Relaxed surfaces of KP6Al2Ga3Sn (P3m1)

Miller indices refer to the conventional cell with roughly a = 3.9 Å, c = 22.3 Å. A slab's termination, or an adsorbate's site, needn't be the most stable one. Unless it was free, the lattice is the bulk crystal's, which may come from another functional.

A (0001) slab (4 Al, 6 Ga, 2 K, 12 P and 2 Sn atoms), relaxed in r2SCAN with the first 16 atoms held:
26
Lattice="3.8761 0 0 0 6.7136 0 0 0 37.8138" pbc="T T F"
P 1.938 1.119 13.254
P 0 4.476 13.254
Al 0 0 14.006
Al 1.938 3.357 14.006
P 0 0 16.404
P 1.938 3.357 16.404
Ga 0 2.238 17.163
Ga 1.938 5.595 17.163
P 0 2.238 19.553
P 1.938 5.595 19.553
Ga 1.938 1.119 20.305
Ga 0 4.476 20.305
P 1.938 1.119 22.697
P 0 4.476 22.697
Ga 0 0 23.458
Ga 1.938 3.357 23.458
K 0 6.661 7.943
P 0 2.243 9.978
P 1.938 5.582 10.046
Al 1.938 1.144 10.848
Al 0 4.445 10.842
Sn 1.938 3.325 26.125
Sn 0 0.026 26.174
P 1.938 1.119 27.424
P 0 4.471 27.357
K 1.938 3.421 29.708

A (11-20) slab (12 Al, 18 Ga, 6 K, 36 P and 6 Sn atoms), relaxed in r2SCAN:
78
Lattice="6.7136 0 0 0 22.2538 0 0 0 25.2503" pbc="T T F"
K 3.21 0.279 7.156
P 1.084 5.558 7.611
P 3.31 8.652 7.622
P 5.519 11.76 7.616
P 1.012 14.831 7.569
P 5.672 2.268 7.741
P 1.142 19.668 7.656
Sn 3.122 18.296 8.019
Ga 5.337 9.532 8.249
Ga 0.844 12.617 8.239
Al 0.872 3.365 8.331
Al 3.116 6.42 8.263
Ga 2.974 15.67 8.354
Sn 0.124 18.342 9.549
K 0.056 22.128 9.546
Ga 0.087 15.656 9.61
P 2.326 2.172 9.7
Al 4.573 2.996 9.694
Al 0.082 6.192 9.651
Ga 2.317 9.322 9.665
Ga 4.554 12.449 9.664
P 4.574 19.556 9.66
P 4.565 5.4 9.754
P 0.079 8.565 9.767
P 2.312 11.694 9.767
P 4.57 14.823 9.781
P 1.183 5.395 11.617
P 3.418 8.551 11.635
P 5.648 11.712 11.643
P 1.167 14.875 11.609
Sn 3.441 18.32 11.639
P 1.179 19.508 11.621
K 3.414 22.099 11.589
P 5.672 2.148 11.653
Al 1.19 2.984 11.68
Al 3.426 6.156 11.704
Ga 5.652 9.331 11.708
Ga 1.17 12.488 11.695
Ga 3.416 15.636 11.704
Al 0.069 6.156 13.547
Ga 2.295 9.331 13.542
Ga 0.059 15.636 13.546
P 2.316 2.148 13.597
Al 4.546 2.984 13.57
P 4.54 5.395 13.634
P 0.061 8.551 13.615
P 2.291 11.712 13.608
Ga 4.527 12.488 13.555
P 4.524 14.875 13.642
Sn 0.085 18.32 13.611
P 4.536 19.508 13.629
K 0.057 22.099 13.661
P 1.208 5.4 15.496
P 3.435 8.565 15.484
P 5.669 11.694 15.484
P 1.213 14.823 15.47
P 5.683 2.172 15.551
Al 1.216 2.996 15.556
Al 3.439 6.192 15.599
Ga 5.674 9.322 15.585
Ga 1.197 12.449 15.586
Ga 3.444 15.656 15.64
P 1.217 19.556 15.59
Sn 3.48 18.342 15.701
K 3.413 22.128 15.704
Al 4.229 3.365 16.919
Ga 6.331 15.67 16.896
Al 6.473 6.42 16.987
Ga 1.981 9.532 17.001
Ga 4.201 12.617 17.012
Sn 6.479 18.296 17.231
P 2.316 2.268 17.509
P 4.44 5.558 17.64
P 6.666 8.652 17.628
P 2.162 11.76 17.634
P 4.499 19.668 17.594
P 4.369 14.831 17.681
K 6.567 0.279 18.095

A (0001) slab (2 Al, 3 Ga, 1 K, 6 P and 1 Sn atoms), relaxed in r2SCAN with the first 7 atoms held:
13
Lattice="3.8761 0 0 -1.9381 3.3568 0 0 0 35.1608" pbc="T T F"
P 1.938 1.119 13.254
Al 0 0 14.006
P 0 0 16.404
Ga 0 2.238 17.163
P 0 2.238 19.553
Ga 1.938 1.119 20.305
P 1.938 1.119 22.697
K 0 0 7.834
P 0 2.238 10.021
Al 1.938 1.119 10.876
Ga 0 0 23.467
Sn 0 0 26.142
P 1.938 1.119 27.295

A (11-21) slab (12 Al, 18 Ga, 6 K, 36 P and 6 Sn atoms), relaxed in r2SCAN with the first 28 atoms held:
78
Lattice="6.7136 0 0 3.3568 22.338 0 0 0 27.0372" pbc="T T F"
Sn 3.357 17.77 11.534
P 7.833 19.002 11.641
K 3.357 21.645 11.872
P 2.238 1.547 12.067
Al 4.476 2.37 12.138
P 4.476 4.761 12.347
Al 6.714 5.509 12.412
P 6.714 7.899 12.62
Ga 2.238 8.655 12.686
P 2.238 11.035 12.893
Ga 4.476 11.785 12.958
P 4.476 14.168 13.166
Ga 6.714 14.926 13.232
Sn 6.714 17.602 13.465
P 4.476 18.834 13.572
K 6.714 21.477 13.802
P 5.595 1.379 13.998
Al 1.119 2.202 14.069
P 1.119 4.593 14.277
Al 3.357 5.341 14.343
P 3.357 7.73 14.551
Ga 5.595 8.486 14.616
P 5.595 10.867 14.824
Ga 7.833 11.617 14.889
P 7.833 14 15.097
Ga 3.357 14.758 15.163
Sn 3.357 17.434 15.396
P 7.833 18.666 15.503
K 6.605 0.003 7.438
P 2.292 1.928 8.188
P 9.173 19.063 8.198
P 4.391 5.266 8.339
P 6.628 8.366 8.609
Al 4.182 3.017 8.853
P 2.142 11.482 8.878
Al 6.43 6.086 9.035
P 4.37 14.598 9.135
Ga 1.953 9.199 9.287
Sn 7.017 18.032 9.379
P 4.091 19.296 9.529
Ga 4.187 12.311 9.558
K 6.716 21.652 9.74
Ga 6.44 15.393 9.777
P 5.616 1.693 10.113
Al 1.155 2.524 10.169
P 1.155 4.916 10.42
Al 3.391 5.713 10.434
P 3.395 8.073 10.705
Ga 5.634 8.841 10.71
P 5.632 11.197 10.978
Ga 7.872 11.96 10.983
P 7.88 14.32 11.256
Ga 3.409 15.102 11.253
P 2.252 1.178 15.949
K 3.353 21.168 15.905
Al 4.497 2.015 16.03
P 4.502 4.408 16.2
Al 6.74 5.188 16.325
P 6.739 7.556 16.462
Ga 2.263 8.317 16.593
P 2.256 10.678 16.733
Ga 4.489 11.449 16.872
P 4.458 13.827 17.024
Ga 6.691 14.601 17.127
Al 0.811 2.256 17.421
Sn 6.871 17.275 17.436
P 4.507 18.421 17.506
Al 3.055 5.307 17.767
P 5.615 1.096 17.89
Ga 5.281 8.41 18.046
P 1.018 4.381 18.312
Ga 7.496 11.51 18.316
K 6.583 21.305 18.31
Ga 2.877 14.736 18.501
P 3.248 7.474 18.578
P 5.462 10.574 18.847
P 7.64 13.671 19.099
Sn 2.727 17.362 19.131

A (11-21) slab (12 Al, 18 Ga, 6 K, 36 P and 6 Sn atoms), relaxed in r2SCAN with the first 28 atoms held:
78
Lattice="6.7136 0 0 3.3568 22.338 0 0 0 27.0372" pbc="T T F"
Sn 3.357 17.77 11.534
P 7.833 19.002 11.641
K 3.357 21.645 11.872
P 2.238 1.547 12.067
Al 4.476 2.37 12.138
P 4.476 4.761 12.347
Al 6.714 5.509 12.412
P 6.714 7.899 12.62
Ga 2.238 8.655 12.686
P 2.238 11.035 12.893
Ga 4.476 11.785 12.958
P 4.476 14.168 13.166
Ga 6.714 14.926 13.232
Sn 6.714 17.602 13.465
P 4.476 18.834 13.572
K 6.714 21.477 13.802
P 5.595 1.379 13.998
Al 1.119 2.202 14.069
P 1.119 4.593 14.277
Al 3.357 5.341 14.343
P 3.357 7.73 14.551
Ga 5.595 8.486 14.616
P 5.595 10.867 14.824
Ga 7.833 11.617 14.889
P 7.833 14 15.097
Ga 3.357 14.758 15.163
Sn 3.357 17.434 15.396
P 7.833 18.666 15.503
K 6.585 0.065 7.405
P 2.289 1.936 8.189
P 9.177 19.163 8.232
P 4.391 5.27 8.338
P 6.631 8.37 8.609
Al 4.184 3.022 8.851
P 2.145 11.485 8.878
Al 6.43 6.09 9.034
P 4.38 14.603 9.138
Ga 1.955 9.203 9.289
Sn 7.008 18.05 9.371
P 4.117 19.293 9.54
Ga 4.189 12.317 9.559
K 6.721 21.661 9.734
Ga 6.454 15.404 9.774
P 5.617 1.699 10.108
Al 1.154 2.527 10.173
P 1.155 4.92 10.42
Al 3.392 5.715 10.434
P 3.396 8.075 10.706
Ga 5.635 8.844 10.71
P 5.634 11.2 10.979
Ga 7.875 11.961 10.983
P 7.882 14.321 11.257
Ga 3.412 15.1 11.252
K 3.353 21.167 15.912
P 2.253 1.178 15.954
Al 4.497 2.014 16.029
P 4.502 4.409 16.2
Al 6.74 5.187 16.326
P 6.739 7.556 16.462
Ga 2.264 8.317 16.593
P 2.255 10.68 16.733
Ga 4.489 11.451 16.872
P 4.452 13.828 17.026
Ga 6.686 14.6 17.126
Al 0.811 2.253 17.425
Sn 6.874 17.276 17.439
P 4.506 18.419 17.503
Al 3.054 5.307 17.768
P 5.61 1.098 17.892
Ga 5.281 8.412 18.045
P 1.017 4.38 18.313
Ga 7.494 11.515 18.314
K 6.586 21.3 18.312
Ga 2.869 14.75 18.496
P 3.249 7.475 18.578
P 5.462 10.575 18.847
P 7.637 13.675 19.099
Sn 2.73 17.372 19.148

A (11-22) slab (12 Al, 18 Ga, 6 K, 36 P and 6 Sn atoms), relaxed in r2SCAN with the first 31 atoms held:
78
Lattice="6.7136 0 0 0 22.5888 0 0 0 28.0841" pbc="T T F"
P 1.119 14.343 11.863
Ga 3.357 15.093 11.994
P 4.476 4.708 12.152
Al 0 5.448 12.281
Sn 3.357 17.739 12.455
P 0 7.811 12.693
P 1.119 18.957 12.667
Ga 2.238 8.558 12.823
K 3.357 21.571 13.122
P 2.238 10.913 13.233
Ga 4.476 11.654 13.362
P 5.595 1.198 13.508
Al 1.119 2.011 13.65
P 4.476 14.011 13.772
Ga 0 14.761 13.903
P 1.119 4.375 14.061
Al 3.357 5.116 14.19
Sn 0 17.406 14.364
P 3.357 7.478 14.602
P 4.476 18.625 14.576
Ga 5.595 8.226 14.732
K 0 21.238 15.031
P 5.595 10.58 15.142
Ga 1.119 11.322 15.271
P 2.238 0.865 15.417
Al 4.476 1.679 15.559
P 1.119 13.678 15.682
Ga 3.357 14.428 15.812
P 4.476 4.043 15.971
Al 0 4.783 16.1
Sn 3.357 17.074 16.273
P 2.328 2.231 7.858
P 4.395 5.555 8.202
Al 4.241 3.273 8.547
P 6.615 8.615 8.737
K 3.53 22.05 8.792
Al 6.425 6.309 8.967
P 2.109 11.675 9.271
Ga 1.934 9.374 9.493
P 5.619 1.822 9.702
Al 1.14 2.663 9.826
P 4.264 14.732 9.813
Ga 4.144 12.43 10.027
P 1.152 5.031 10.251
Al 3.391 5.812 10.325
Sn 6.482 18.129 10.649
Ga 6.233 15.504 10.662
P 3.389 8.139 10.803
P 4.355 19.388 10.801
Ga 5.627 8.906 10.87
K 6.705 21.815 11.134
P 5.621 11.229 11.342
Ga 1.143 12.006 11.41
P 2.248 1.494 11.593
Al 4.477 2.332 11.746
P 0.024 7.131 16.485
P 1.109 18.27 16.508
Ga 2.262 7.881 16.682
Al 0.769 1.737 17.004
P 2.264 10.228 17.027
K 3.277 20.873 17.1
Ga 4.506 10.964 17.224
P 5.571 0.531 17.376
Al 3.015 4.785 17.604
P 4.514 13.322 17.564
Ga 0.037 14.13 17.781
P 0.976 3.806 18.034
Ga 5.28 7.835 18.139
Sn 0.037 16.766 18.311
P 4.512 18.004 18.416
P 3.238 6.878 18.599
Ga 0.792 10.896 18.677
P 5.467 9.932 19.129
Ga 2.912 13.955 19.096
K 6.402 20.683 19.445
P 0.94 12.985 19.68
Sn 3.023 16.537 19.812
P 1.053 17.838 20.349
